Relaxed structures: Pmc21 AlGaN2(010) [wurtzite (10-10)] on P-3m1 CaMg2N2(0001)

2 cells of AlGaN2(010) on 3 of CaMg2N2(0001), with [101] along [1-100]; the film is strained by +3.9% and −2.9% in the plane and +0.1% along its normal. The learned potential PET-MAD placed the film on the substrate, for up to three pairs of terminations. DFT then relaxed up to 6 Å on each side of the interface, with the rest of the substrate held and the rest of the film rigid, and the same atoms of each slab alone.

The strained slab of Pmc21 AlGaN2(010) [wurtzite (10-10)] alone (16 Al, 16 Ga and 32 N atoms), relaxed in r2SCAN+rVV10:
64
Lattice="0 6.1023 0 -5.2847 -3.0511 0 0 0 33.6" pbc="T T F"
N -0.987 1.211 6.893
N -3.629 2.737 6.893
Ga -1.884 -0.343 7.103
Ga -4.526 1.183 7.103
Al -4.629 -2.046 7.657
Al -1.987 2.53 7.657
N -3.663 -0.372 7.765
N -1.02 4.204 7.765
N -4.973 -2.642 9.498
N -2.331 1.935 9.498
Al -3.289 0.275 9.577
Al -0.647 4.852 9.577
N -2.299 -1.061 10.429
N -4.941 0.464 10.429
Ga -0.659 1.78 10.439
Ga -3.302 3.305 10.439
Ga -1.974 -0.498 12.27
Ga -4.616 1.028 12.27
N -0.977 1.233 12.291
N -3.619 2.758 12.291
Al -4.619 -2.026 13.184
N -3.656 -0.363 13.228
Al -1.977 2.55 13.184
N -1.013 4.214 13.228
N -4.977 -2.652 14.931
N -2.334 1.925 14.931
Al -3.299 0.261 14.976
Al -0.656 4.838 14.976
N -2.299 -1.056 15.868
N -4.941 0.469 15.868
Ga -0.653 1.79 15.889
Ga -3.295 3.315 15.889
Ga -1.974 -0.498 17.71
Ga -4.616 1.028 17.71
N -0.977 1.233 17.732
N -3.619 2.758 17.732
Al -4.619 -2.026 18.624
Al -1.977 2.55 18.624
N -3.656 -0.363 18.669
N -1.013 4.214 18.669
N -4.977 -2.652 20.371
Al -3.299 0.261 20.416
N -2.334 1.925 20.371
Al -0.656 4.838 20.416
N -2.299 -1.056 21.308
N -4.941 0.469 21.308
Ga -0.653 1.79 21.33
Ga -3.295 3.315 21.33
Ga -1.982 -0.511 23.158
Ga -4.624 1.015 23.158
N -0.98 1.224 23.172
N -3.622 2.749 23.172
Al -4.609 -2.011 24.015
Al -1.966 2.565 24.015
N -3.652 -0.354 24.104
N -1.01 4.223 24.104
N -4.978 -2.655 25.829
N -2.336 1.921 25.829
Al -3.301 0.25 25.933
Al -0.659 4.827 25.933
Ga -0.554 1.958 26.484
Ga -3.196 3.483 26.484
N -2.3 -1.065 26.704
N -4.942 0.461 26.704
